Relaxed structures from a DFT study of these cases:
- bis(cyclopentadienyl)dimethylhafnium adsorbed on a full inhibitor layer of acetylacetone (enol) (bound by Hacac + NH2* → C5H7O2* + NH3; 3.4 per nm²) on amorphous Si3N4 with 4.3 NH2 and 4.3 NH per nm²
- the reaction [C5H7O2]* + HfCp2Me2 → Me* + [C5H7O2]Hf(C5H5)2Me (HfCp2Me2 = bis(cyclopentadienyl)dimethylhafnium) at a full inhibitor layer of acetylacetone (enol) (bound by Hacac + NH2* → C5H7O2* + NH3; 3.4 per nm²) on amorphous Si3N4 with 4.3 NH2 and 4.3 NH per nm²
- the reaction N-H* + HfCp2Me2 → N-Hf(C5H5)2Me* + CH4 (HfCp2Me2 = bis(cyclopentadienyl)dimethylhafnium) at a full inhibitor layer of acetylacetone (enol) (bound by Hacac + NH2* → C5H7O2* + NH3; 3.4 per nm²) on amorphous Si3N4 with 4.3 NH2 and 4.3 NH per nm²
- bis(cyclopentadienyl)dimethylhafnium adsorbed on a full inhibitor layer of acetylacetone (enol) (bound by Hacac + NH2* → C5H7O2* + NH3; 3.4 per nm²), less one molecule per cell, on amorphous Si3N4 with 4.3 NH2 and 4.3 NH per nm²
- the reaction N-H* + HfCp2Me2 → N-Hf(C5H5)2Me* + CH4 (HfCp2Me2 = bis(cyclopentadienyl)dimethylhafnium) at a full inhibitor layer of acetylacetone (enol) (bound by Hacac + NH2* → C5H7O2* + NH3; 3.4 per nm²), less one molecule per cell, on amorphous Si3N4 with 4.3 NH2 and 4.3 NH per nm²
- the reaction [C5H7O2]* + HfCp2Me2 → Me* + [C5H7O2]Hf(C5H5)2Me (HfCp2Me2 = bis(cyclopentadienyl)dimethylhafnium) at a full inhibitor layer of acetylacetone (enol) (bound by Hacac + NH2* → C5H7O2* + NH3; 3.4 per nm²), less one molecule per cell, on amorphous Si3N4 with 4.3 NH2 and 4.3 NH per nm²

They can include metastable forms and reference structures, such as a clean host or a free molecule. Learned potentials proposed many of the starting structures, and made any amorphous part.

A slab (C32H64HfN42O8Si31), relaxed in r2SCAN+rVV10 with the first 39 atoms held:
178
Lattice="10.7284 0 0 0.5929 10.8538 0 0 0 30" pbc="T T F"
H 2.188 4.547 6
H 5.754 2.33 6.18
H 10.494 4.261 6.169
H 3.997 7.335 6.398
H 6.981 8.052 6.418
H 3.483 2.948 6.589
H 6.258 10.457 6.727
H 5.228 4.859 6.786
Si 1.007 4.577 6.898
H 1.956 8.568 7.009
H 10.335 1.802 7.178
N 3.734 6.919 7.282
Si 5.192 1.868 7.478
N 3.711 2.662 7.536
N 8.811 6.255 7.483
H 2.967 10.382 7.474
N 5.474 0.144 7.553
H 8.732 0.884 7.606
H 11.187 8.916 7.608
N 0.959 6.191 7.706
Si 7.428 7.49 7.714
N 8.138 0.096 7.828
Si 4.791 5.75 7.882
Si 2.231 7.385 7.867
N 10.335 8.554 8.019
N 1.193 3.546 8.275
Si 10.277 6.88 8.401
N 3.258 10.443 8.433
Si 10.619 2.415 8.501
N 6.178 6.616 8.522
Si 6.697 0.455 8.707
N 6.376 2.136 8.839
Si 2.889 3.427 8.774
Si 9.291 9.658 8.783
Si 8.696 4.95 8.914
N 7.897 8.588 8.904
N 9.094 3.269 8.985
N 3.942 4.813 9.137
N 2.371 7.853 9.543
N 0.546 1.133 9.548
Si 2.267 0.798 9.613
Si 3.489 9.265 9.637
Si 7.495 3.026 9.839
N 9.794 5.967 9.786
N 7.275 4.739 9.897
N 3.069 2.274 10.005
N 4.988 8.639 10.02
Si 6.647 8.92 10.044
Si 6.427 6.2 10.215
N 7.116 10.531 10.348
N 9.66 10.513 10.311
Si 3.932 5.099 10.823
N 3.434 10.571 10.806
Si 10.543 0.256 10.886
Si 1.966 7.077 11.109
N 7.05 7.585 11.092
N 5.014 6.292 11.244
N 2.314 5.344 11.32
Si 10.027 5.755 11.449
N 7.773 2.436 11.451
Si 8.444 10.346 11.511
Si 3.668 2.452 11.618
N 4.656 3.794 11.6
Si 4.707 7.955 11.635
N 0.98 9.684 11.629
N 11.108 7.057 11.74
N 10.515 4.11 11.778
N 3.04 7.99 12.144
N 4.757 1.271 12.196
N 10.502 1.363 12.238
Si 9.431 2.764 12.277
Si 1.418 4.227 12.332
Si 4.398 10.703 12.262
Si 10.655 8.57 12.43
N 8.972 8.862 12.365
Si 6.454 1.721 12.535
H 5.1 4.063 12.468
N 8.729 6.031 12.534
Si 7.934 7.516 12.521
N 2.225 2.708 12.596
N 5.293 9.279 12.605
N 7.433 0.392 12.914
Si 2.159 9.354 12.868
Si 1.272 1.37 13.195
H 8.529 5.285 13.196
N 2.953 10.838 13.309
H 5.331 9.089 13.609
O 6.252 2.864 13.734
H 3.683 5.996 13.705
H 7.753 10.654 13.69
N 9.051 3.23 13.868
O 1.185 4.863 13.885
O 7.006 7.586 13.919
N 0.879 8.778 13.883
H 3.766 4.279 14.168
H 9.779 3.695 14.407
H 8.607 2.544 14.461
H 6.256 5.207 14.544
C 3.473 5.279 14.502
H 1.011 8.073 14.598
O 0.71 1.608 14.74
H 9.482 0.026 14.822
C 2.028 5.254 14.832
O 5.532 0.256 14.909
C 6.3 3.131 15.038
H 9.344 8.527 14.959
H 9.31 6.767 15.052
O 4.439 8.129 15.092
H 3.334 1.786 15.241
C 7.404 7.71 15.193
C 6.621 4.555 15.338
H 7.707 4.677 15.398
H 4.061 5.549 15.372
C 8.865 7.68 15.455
C 9.212 0.18 15.868
C 1.366 1.296 15.877
C 5.658 0.876 15.968
H 9.04 1.25 16
C 2.655 2.005 16.07
C 6.076 2.253 16.053
H 2.472 3.084 16.069
O 10.102 4.769 16.108
C 1.594 5.6 16.076
C 5.072 7.961 16.134
H 8.893 10.488 16.11
C 6.512 7.841 16.212
H 6.2 4.861 16.294
H 9.08 7.756 16.517
C 11.004 5.421 16.641
H 2.347 6.006 16.738
C 0.865 0.429 16.785
C 10.908 10.586 16.786
H 3.128 1.731 17.01
H 6.16 2.673 17.047
H 5.007 10.468 17.137
H 6.948 7.855 17.204
C 5.326 0.195 17.273
H 3.315 8.218 17.343
C 4.333 7.846 17.45
H 6.724 10.351 17.52
H 1.492 0.213 17.642
H 9.245 3.094 17.63
O 10.708 9.686 17.605
H 4.299 6.792 17.747
H 10.931 7.152 17.915
C 10.794 6.068 17.987
H 5.216 0.894 18.1
H 4.848 8.376 18.253
C 8.516 2.887 18.4
H 9.798 5.845 18.362
H 0.82 2.882 18.619
H 8.601 0.666 18.658
H 0.809 5.705 18.701
C 8.17 1.617 18.935
H 7.738 4.921 18.86
C 7.705 3.856 19.033
H 0.159 0.464 19.594
C 0.746 2.621 19.664
C 7.15 1.813 19.894
C 6.867 3.194 19.958
C 0.397 1.342 20.176
H 6.691 1.045 20.497
H 6.169 3.666 20.635
H 1.24 4.525 20.717
Hf 9.258 2.882 20.781
C 0.979 3.479 20.764
H 9.576 5.76 20.75
C 9.172 5.021 21.45
C 0.418 1.421 21.586
H 8.135 5.312 21.653
C 0.768 2.74 21.948
H 0.177 0.621 22.269
H 9.735 5.134 22.383
H 8.264 0.921 22.635
C 8.372 2.011 22.645
H 7.373 2.424 22.821
H 0.829 3.127 22.954
H 8.992 2.257 23.513

A slab (C32H64HfN42O8Si31), relaxed in r2SCAN+rVV10 with the first 39 atoms held:
178
Lattice="10.7284 0 0 0.5929 10.8538 0 0 0 30" pbc="T T F"
H 2.188 4.547 6
H 5.754 2.33 6.18
H 10.494 4.261 6.169
H 3.997 7.335 6.398
H 6.981 8.052 6.418
H 3.483 2.948 6.589
H 6.258 10.457 6.727
H 5.228 4.859 6.786
Si 1.007 4.577 6.898
H 1.956 8.568 7.009
H 10.335 1.802 7.178
N 3.734 6.919 7.282
Si 5.192 1.868 7.478
N 3.711 2.662 7.536
N 8.811 6.255 7.483
H 2.967 10.382 7.474
N 5.474 0.144 7.553
H 8.732 0.884 7.606
H 11.187 8.916 7.608
N 0.959 6.191 7.706
Si 7.428 7.49 7.714
N 8.138 0.096 7.828
Si 4.791 5.75 7.882
Si 2.231 7.385 7.867
N 10.335 8.554 8.019
N 1.193 3.546 8.275
Si 10.277 6.88 8.401
N 3.258 10.443 8.433
Si 10.619 2.415 8.501
N 6.178 6.616 8.522
Si 6.697 0.455 8.707
N 6.376 2.136 8.839
Si 2.889 3.427 8.774
Si 9.291 9.658 8.783
Si 8.696 4.95 8.914
N 7.897 8.588 8.904
N 9.094 3.269 8.985
N 3.942 4.813 9.137
N 2.371 7.853 9.543
Si 2.266 0.798 9.611
N 0.545 1.133 9.551
Si 3.489 9.264 9.635
Si 7.495 3.026 9.839
N 9.794 5.967 9.787
N 7.275 4.739 9.897
N 3.073 2.272 10.002
N 4.988 8.639 10.016
Si 6.646 8.92 10.043
Si 6.427 6.2 10.215
N 7.116 10.531 10.348
N 9.66 10.511 10.316
Si 3.931 5.101 10.824
N 3.432 10.571 10.801
Si 10.545 0.252 10.892
Si 1.965 7.078 11.111
N 7.053 7.584 11.088
N 5.015 6.294 11.244
N 2.314 5.346 11.324
N 7.775 2.437 11.452
Si 10.024 5.755 11.451
Si 8.442 10.343 11.515
Si 3.671 2.454 11.614
N 4.661 3.796 11.598
Si 4.706 7.956 11.633
N 0.979 9.679 11.635
N 11.105 7.056 11.743
N 10.512 4.11 11.781
N 3.041 7.992 12.143
N 4.758 1.271 12.196
N 10.51 1.359 12.248
Si 9.436 2.76 12.282
Si 1.417 4.231 12.338
Si 4.398 10.703 12.251
Si 10.653 8.567 12.439
N 8.968 8.861 12.376
Si 6.456 1.723 12.529
H 5.088 4.066 12.473
N 8.726 6.032 12.539
Si 7.926 7.516 12.523
N 2.231 2.713 12.585
N 5.3 9.285 12.593
N 7.426 0.392 12.918
Si 2.16 9.35 12.874
Si 1.288 1.377 13.193
H 8.522 5.285 13.197
N 2.959 10.836 13.301
H 5.317 9.088 13.597
O 6.213 2.837 13.75
H 7.742 10.658 13.697
H 3.641 6.007 13.764
N 9.049 3.196 13.876
O 1.17 4.85 13.893
O 6.968 7.581 13.901
N 0.88 8.776 13.888
H 3.764 4.283 14.192
H 9.758 3.684 14.423
H 8.635 2.487 14.466
H 6.259 5.193 14.458
C 3.446 5.269 14.546
H 1.001 8.094 14.626
H 9.525 0.095 14.756
O 0.801 1.644 14.759
C 1.999 5.207 14.87
C 6.383 3.139 15.031
O 4.365 8.181 15.009
H 9.288 8.444 15.008
O 5.657 0.239 15.07
H 9.209 6.688 15.107
H 3.471 1.726 15.177
C 7.321 7.679 15.19
C 6.634 4.586 15.282
H 7.712 4.75 15.371
H 4.027 5.534 15.424
C 8.772 7.611 15.493
C 9.353 0.137 15.833
C 1.51 1.23 15.834
C 2.815 1.909 16.034
C 5.97 0.876 16.08
H 9.226 1.189 16.097
C 6.335 2.27 16.079
H 2.652 2.987 16.113
O 10.049 4.686 16.1
C 1.55 5.497 16.122
C 4.968 8.02 16.07
H 9.044 10.434 16.08
H 6.175 4.909 16.215
C 6.399 7.826 16.18
H 8.965 7.683 16.56
C 11.108 10.402 16.583
C 1.047 0.266 16.658
C 10.945 5.32 16.659
H 2.294 5.876 16.81
H 3.309 1.562 16.939
H 6.526 2.72 17.046
H 6.802 7.806 17.186
H 3.166 8.301 17.205
O 10.968 9.349 17.214
C 5.916 0.209 17.436
C 4.2 8.004 17.374
H 7.07 10.129 17.399
H 2.299 10.801 17.456
H 5.47 10.796 17.646
H 4.225 6.997 17.804
H 10.859 7.045 17.925
C 10.705 5.964 18.001
H 9.864 2.486 18.066
H 4.664 8.659 18.116
H 6.3 0.835 18.24
H 9.693 5.751 18.339
H 1.659 2.619 18.661
H 0.699 5.59 18.732
H 9.741 10.825 18.737
C 9.416 2.171 18.998
H 1.193 9.608 19.211
C 9.05 0.852 19.352
H 2.848 0.194 19.565
C 1.61 2.799 19.741
H 1.233 3.819 19.877
H 2.634 2.769 20.128
C 9.132 3.011 20.099
H 9.34 4.069 20.158
C 1.566 9.995 20.151
C 2.754 10.738 20.339
C 8.533 0.884 20.674
Hf 0.233 1.418 20.856
C 8.578 2.221 21.129
H 8.157 0.037 21.227
C 0.953 9.842 21.421
H 10.763 9.31 21.618
C 2.276 0.196 21.711
H 8.273 2.571 22.102
H 3.054 0.794 22.163
C 1.76 10.49 22.382
H 10.701 3.564 22.666
C 0.317 2.533 22.802
H 1.344 2.573 23.181
H 1.553 10.573 23.437
H 10.433 2.099 23.6

A slab (C32H64HfN42O8Si31), relaxed in r2SCAN+rVV10 with the first 39 atoms held:
178
Lattice="10.7284 0 0 0.5929 10.8538 0 0 0 30" pbc="T T F"
H 2.188 4.547 6
H 5.754 2.33 6.18
H 10.494 4.261 6.169
H 3.997 7.335 6.398
H 6.981 8.052 6.418
H 3.483 2.948 6.589
H 6.258 10.457 6.727
H 5.228 4.859 6.786
Si 1.007 4.577 6.898
H 1.956 8.568 7.009
H 10.335 1.802 7.178
N 3.734 6.919 7.282
Si 5.192 1.868 7.478
N 3.711 2.662 7.536
N 8.811 6.255 7.483
H 2.967 10.382 7.474
N 5.474 0.144 7.553
H 8.732 0.884 7.606
H 11.187 8.916 7.608
N 0.959 6.191 7.706
Si 7.428 7.49 7.714
N 8.138 0.096 7.828
Si 4.791 5.75 7.882
Si 2.231 7.385 7.867
N 10.335 8.554 8.019
N 1.193 3.546 8.275
Si 10.277 6.88 8.401
N 3.258 10.443 8.433
Si 10.619 2.415 8.501
N 6.178 6.616 8.522
Si 6.697 0.455 8.707
N 6.376 2.136 8.839
Si 2.889 3.427 8.774
Si 9.291 9.658 8.783
Si 8.696 4.95 8.914
N 7.897 8.588 8.904
N 9.094 3.269 8.985
N 3.942 4.813 9.137
N 2.371 7.853 9.543
N 0.546 1.132 9.548
Si 2.267 0.798 9.613
Si 3.489 9.265 9.637
Si 7.495 3.026 9.84
N 9.794 5.967 9.786
N 7.275 4.739 9.896
N 3.07 2.274 10.004
N 4.988 8.64 10.02
Si 6.647 8.92 10.044
Si 6.426 6.2 10.215
N 7.116 10.531 10.348
N 9.661 10.514 10.311
Si 3.931 5.099 10.823
N 3.435 10.571 10.806
Si 10.543 0.255 10.887
Si 1.966 7.077 11.109
N 7.049 7.585 11.092
N 5.014 6.292 11.244
N 2.313 5.343 11.32
Si 10.026 5.755 11.449
N 7.774 2.436 11.451
Si 8.445 10.346 11.511
Si 3.669 2.451 11.618
N 4.657 3.794 11.599
Si 4.708 7.955 11.635
N 0.98 9.683 11.628
N 11.107 7.056 11.74
N 10.514 4.109 11.777
N 3.04 7.991 12.144
N 4.758 1.271 12.195
N 10.503 1.362 12.238
Si 9.431 2.763 12.279
Si 1.417 4.227 12.332
Si 4.399 10.703 12.262
Si 10.655 8.57 12.431
N 8.972 8.862 12.364
Si 6.455 1.721 12.536
H 5.099 4.064 12.468
N 8.728 6.031 12.534
Si 7.933 7.517 12.521
N 2.226 2.708 12.593
N 5.293 9.279 12.605
N 7.434 0.393 12.914
Si 2.159 9.354 12.868
Si 1.273 1.371 13.195
H 8.527 5.285 13.196
N 2.954 10.838 13.308
H 5.33 9.089 13.61
O 6.25 2.864 13.735
H 3.676 6 13.706
H 7.755 10.655 13.691
N 9.052 3.225 13.87
O 1.182 4.86 13.885
O 7.005 7.587 13.919
N 0.88 8.778 13.883
H 3.767 4.282 14.167
H 9.78 3.69 14.41
H 8.614 2.534 14.463
H 6.24 5.207 14.55
C 3.47 5.281 14.502
H 1.01 8.077 14.602
O 0.716 1.612 14.742
H 9.494 0.041 14.828
C 2.025 5.251 14.834
O 5.538 0.254 14.913
C 6.306 3.13 15.038
H 9.346 8.512 14.956
H 9.305 6.753 15.059
O 4.436 8.134 15.096
H 3.345 1.778 15.227
C 7.402 7.704 15.194
C 6.623 4.555 15.336
H 7.709 4.684 15.376
H 4.058 5.552 15.372
C 8.862 7.67 15.456
C 9.223 0.175 15.876
C 1.379 1.296 15.874
C 5.678 0.872 15.972
H 9.035 1.24 16.026
C 2.673 1.998 16.061
C 6.093 2.251 16.054
H 2.496 3.077 16.067
O 10.101 4.759 16.116
C 1.592 5.592 16.08
C 5.069 7.952 16.135
H 8.912 10.467 16.11
C 6.509 7.829 16.212
H 6.217 4.857 16.3
H 9.077 7.75 16.519
C 11.003 5.412 16.646
H 2.346 5.995 16.742
C 0.88 0.428 16.783
C 10.926 10.583 16.788
H 3.15 1.716 16.996
H 6.184 2.67 17.048
H 6.942 7.831 17.205
H 5.059 10.44 17.151
C 5.364 0.19 17.28
H 3.309 8.178 17.348
C 4.334 7.824 17.453
H 6.781 10.368 17.531
H 1.513 0.209 17.636
H 9.244 3.083 17.648
O 10.732 9.681 17.606
H 4.323 6.771 17.754
H 10.895 7.15 17.904
C 10.793 6.063 17.991
H 5.241 0.891 18.104
H 4.841 8.366 18.253
C 8.525 2.866 18.425
H 9.811 5.813 18.384
H 0.824 2.902 18.607
H 8.645 0.646 18.683
H 0.832 5.735 18.696
H 7.722 4.889 18.891
C 8.202 1.591 18.963
C 7.706 3.823 19.065
H 0.219 0.477 19.602
C 0.769 2.644 19.655
C 7.188 1.772 19.93
C 6.885 3.15 19.998
C 0.45 1.362 20.177
H 6.745 0.998 20.538
C 1.001 3.511 20.748
H 6.186 3.611 20.678
H 1.242 4.561 20.693
Hf 9.291 2.868 20.795
H 9.552 5.746 20.759
C 9.173 5.003 21.469
C 0.49 1.447 21.587
H 8.135 5.276 21.688
C 0.821 2.774 21.938
H 0.274 0.646 22.276
H 9.751 5.13 22.392
H 8.375 0.876 22.648
C 8.443 1.97 22.663
H 7.432 2.346 22.851
H 0.89 3.166 22.941
H 9.064 2.234 23.526

A slab (C20H48N42O8Si31), relaxed in r2SCAN+rVV10 with the first 39 atoms held:
149
Lattice="10.7284 0 0 0.5929 10.8538 0 0 0 27.5" pbc="T T F"
H 2.188 4.547 6
H 5.754 2.33 6.18
H 10.494 4.261 6.169
H 3.997 7.335 6.398
H 6.981 8.052 6.417
H 3.483 2.948 6.589
H 6.258 10.457 6.727
H 5.228 4.859 6.786
Si 1.007 4.577 6.898
H 1.956 8.568 7.009
H 10.335 1.802 7.178
N 3.734 6.919 7.282
Si 5.192 1.868 7.478
N 3.711 2.662 7.536
N 8.811 6.255 7.483
H 2.967 10.382 7.474
N 5.474 0.144 7.553
H 8.732 0.884 7.605
H 11.187 8.916 7.608
N 0.959 6.191 7.706
Si 7.428 7.49 7.714
N 8.138 0.096 7.828
Si 4.791 5.75 7.882
Si 2.231 7.385 7.867
N 10.335 8.554 8.019
N 1.193 3.546 8.275
Si 10.277 6.88 8.401
N 3.258 10.443 8.433
Si 10.619 2.415 8.501
N 6.178 6.616 8.522
Si 6.697 0.455 8.707
N 6.376 2.136 8.839
Si 2.889 3.427 8.774
Si 9.291 9.658 8.783
Si 8.696 4.95 8.914
N 7.897 8.588 8.904
N 9.094 3.269 8.985
N 3.942 4.813 9.137
N 2.371 7.853 9.543
N 0.546 1.133 9.55
Si 2.266 0.798 9.612
Si 3.489 9.264 9.635
Si 7.496 3.025 9.837
N 9.793 5.968 9.787
N 7.275 4.738 9.896
N 3.069 2.273 10.004
N 4.988 8.638 10.017
Si 6.647 8.919 10.044
Si 6.427 6.2 10.216
N 7.116 10.53 10.348
N 9.661 10.514 10.312
Si 3.93 5.1 10.824
N 3.432 10.57 10.802
Si 10.546 0.252 10.89
Si 1.963 7.078 11.111
N 7.054 7.584 11.088
N 5.015 6.293 11.245
N 2.312 5.344 11.323
N 7.775 2.434 11.447
Si 10.023 5.754 11.45
Si 8.444 10.346 11.512
Si 3.667 2.453 11.618
N 4.656 3.795 11.599
Si 4.704 7.956 11.632
N 0.982 9.677 11.626
N 11.105 7.055 11.745
N 10.509 4.108 11.778
N 3.039 7.991 12.143
N 4.758 1.271 12.195
N 10.51 1.357 12.246
Si 9.435 2.757 12.281
Si 1.413 4.228 12.336
Si 4.399 10.702 12.254
Si 10.654 8.571 12.434
N 8.97 8.863 12.368
Si 6.456 1.723 12.526
H 5.089 4.065 12.471
N 8.723 6.031 12.536
Si 7.929 7.518 12.521
N 2.228 2.712 12.593
N 5.298 9.281 12.597
N 7.431 0.394 12.915
Si 2.159 9.354 12.87
Si 1.282 1.372 13.202
H 8.535 5.296 13.211
N 2.961 10.836 13.304
H 5.319 9.083 13.6
O 6.223 2.858 13.731
H 7.755 10.659 13.694
H 3.634 6.017 13.777
N 9.051 3.188 13.876
O 1.157 4.855 13.887
O 6.988 7.593 13.908
N 0.877 8.788 13.884
H 3.743 4.29 14.196
H 9.749 3.697 14.417
H 6.235 5.216 14.448
H 8.658 2.47 14.468
C 3.428 5.275 14.553
H 0.995 8.115 14.63
O 0.774 1.619 14.763
H 9.504 0.11 14.877
C 1.977 5.223 14.864
O 5.617 0.277 15.009
C 6.365 3.162 15.013
O 4.396 8.148 15.031
H 9.298 8.556 14.986
H 9.274 6.796 15.065
H 3.436 1.736 15.167
C 7.36 7.725 15.189
C 6.625 4.607 15.263
H 7.705 4.771 15.329
H 4.003 5.532 15.436
C 8.817 7.702 15.47
C 1.481 1.26 15.863
C 9.318 0.177 15.951
C 5.868 0.91 16.037
C 2.788 1.948 16.022
C 6.268 2.294 16.059
H 2.623 3.028 16.062
O 9.995 4.778 16.058
C 1.518 5.527 16.11
C 5.01 7.996 16.086
H 9.18 1.235 16.188
H 6.186 4.93 16.205
C 6.447 7.861 16.189
H 9.014 10.469 16.204
H 9.026 7.769 16.535
C 10.909 5.362 16.641
C 1.016 0.355 16.748
C 11.076 10.476 16.726
H 2.26 5.904 16.801
H 3.29 1.633 16.935
H 6.425 2.741 17.032
H 6.86 7.873 17.19
H 3.227 8.285 17.252
C 5.702 0.239 17.382
C 4.245 7.92 17.39
O 10.954 9.453 17.398
H 5.36 10.533 17.376
H 7.103 10.371 17.524
H 1.671 0.094 17.571
H 4.208 6.875 17.718
C 10.691 5.95 18.013
H 10.885 7.028 17.994
H 5.713 0.942 18.214
H 4.745 8.472 18.188
H 9.671 5.761 18.343
H 0.665 5.513 18.728

A slab (C27H59HfN43O6Si31), relaxed in r2SCAN+rVV10 with the first 39 atoms held:
167
Lattice="10.7284 0 0 0.5929 10.8538 0 0 0 30" pbc="T T F"
H 2.188 4.547 6
H 5.754 2.33 6.18
H 10.494 4.261 6.169
H 3.997 7.335 6.398
H 6.981 8.052 6.418
H 3.483 2.948 6.589
H 6.258 10.457 6.727
H 5.228 4.859 6.786
Si 1.007 4.577 6.898
H 1.956 8.568 7.009
H 10.335 1.802 7.178
N 3.734 6.919 7.282
Si 5.192 1.868 7.478
N 3.711 2.662 7.536
N 8.811 6.255 7.483
H 2.967 10.382 7.474
N 5.474 0.144 7.553
H 8.732 0.884 7.606
H 11.187 8.916 7.608
N 0.959 6.191 7.706
Si 7.428 7.49 7.714
N 8.138 0.096 7.828
Si 4.791 5.75 7.882
Si 2.231 7.385 7.867
N 10.335 8.554 8.019
N 1.193 3.546 8.275
Si 10.277 6.88 8.401
N 3.258 10.443 8.433
Si 10.619 2.415 8.501
N 6.178 6.616 8.522
Si 6.697 0.455 8.707
N 6.376 2.136 8.839
Si 2.889 3.427 8.774
Si 9.291 9.658 8.783
Si 8.696 4.95 8.914
N 7.897 8.588 8.904
N 9.094 3.269 8.985
N 3.942 4.813 9.137
N 2.371 7.853 9.543
N 0.548 1.139 9.55
Si 2.266 0.796 9.615
Si 3.491 9.26 9.63
Si 7.498 3.025 9.844
N 9.782 5.975 9.788
N 7.274 4.738 9.892
N 3.063 2.273 10.014
N 4.986 8.623 9.999
Si 6.642 8.924 10.037
Si 6.427 6.197 10.216
N 7.106 10.535 10.338
N 9.649 10.544 10.3
Si 3.937 5.086 10.829
N 3.434 10.561 10.804
Si 10.532 0.271 10.881
Si 1.973 7.071 11.102
N 7.034 7.592 11.101
N 5.018 6.281 11.249
N 2.317 5.342 11.314
Si 10.019 5.766 11.444
N 7.791 2.455 11.463
Si 8.435 10.358 11.501
Si 3.656 2.448 11.638
N 4.641 3.786 11.613
Si 4.726 7.946 11.621
N 0.98 9.689 11.592
N 0.388 7.055 11.734
N 10.507 4.125 11.793
N 3.052 7.993 12.134
N 4.738 1.268 12.244
N 10.492 1.365 12.248
Si 9.429 2.776 12.29
Si 1.418 4.241 12.335
N 8.987 8.874 12.312
Si 4.384 10.706 12.259
Si 10.655 8.577 12.4
H 5.13 3.984 12.484
N 8.698 6.025 12.522
Si 7.957 7.537 12.512
Si 6.462 1.753 12.558
N 2.208 2.715 12.618
N 5.267 9.281 12.588
Si 2.152 9.362 12.826
N 7.39 0.369 12.901
Si 1.259 1.37 13.206
N 2.939 10.836 13.305
H 8.944 5.668 13.442
H 5.803 9.285 13.449
H 7.779 10.643 13.71
N 6.215 2.857 13.845
H 3.688 6.08 13.798
N 0.884 8.781 13.847
N 9.079 3.148 13.935
O 1.191 4.933 13.854
O 7.169 7.825 13.949
H 6.326 5.313 14.135
H 7.083 3.243 14.212
H 9.69 3.838 14.363
H 3.749 4.415 14.38
H 9.059 2.341 14.545
H 1.002 8.051 14.538
H 5.606 2.517 14.578
C 3.412 5.424 14.631
O 0.693 1.557 14.762
C 1.936 5.47 14.806
C 6.592 7.236 14.993
H 10.413 10.394 15.01
C 6.687 5.762 15.063
H 7.734 5.477 15.184
O 9.817 5.999 15.227
O 6.256 10.199 15.164
H 3.367 1.663 15.276
H 3.92 5.776 15.525
H 8.914 0.862 15.73
H 2.535 3.123 15.834
C 1.357 1.369 15.919
H 6.121 5.366 15.903
C 1.356 6.054 15.894
C 5.949 7.972 15.941
C 9.921 10.725 15.924
C 2.673 2.057 16.027
C 5.774 9.41 15.984
C 10.662 6.268 16.085
H 9.103 10.051 16.179
H 7.074 1.8 16.347
H 8.533 3.951 16.629
H 2.023 6.424 16.663
H 3.848 9.856 16.741
H 5.514 7.409 16.757
C 0.835 0.661 16.949
H 3.113 1.927 17.012
H 9.603 2.598 16.99
C 4.886 9.924 17.087
C 10.89 10.802 17.069
H 4.521 0.113 17.292
C 6.642 1.807 17.334
H 5.318 3.596 17.288
C 9.119 3.478 17.423
C 10.244 6.911 17.379
H 10.486 7.98 17.366
H 9.17 6.8 17.517
H 9.926 4.165 17.696
H 1.436 0.619 17.85
C 5.706 2.742 17.822
H 4.971 9.331 17.998
O 10.62 10.261 18.144
H 10.78 6.482 18.228
H 7.611 0.051 18.31
C 6.913 0.875 18.364
H 6.551 5.439 18.461
C 5.376 2.382 19.152
Hf 7.826 3.033 19.191
H 10.841 2.132 19.362
C 7.01 5.119 19.405
C 6.113 1.224 19.48
H 7.805 5.834 19.642
H 4.699 2.915 19.803
C 10.093 2.421 20.084
H 10.359 4.626 20.242
H 6.242 5.231 20.179
H 6.089 0.705 20.426
H 9.092 0.49 20.508
C 9.838 3.731 20.549
C 9.156 1.553 20.684
C 8.75 3.677 21.445
C 8.319 2.333 21.525
H 8.305 4.518 21.953
H 7.507 1.966 22.133
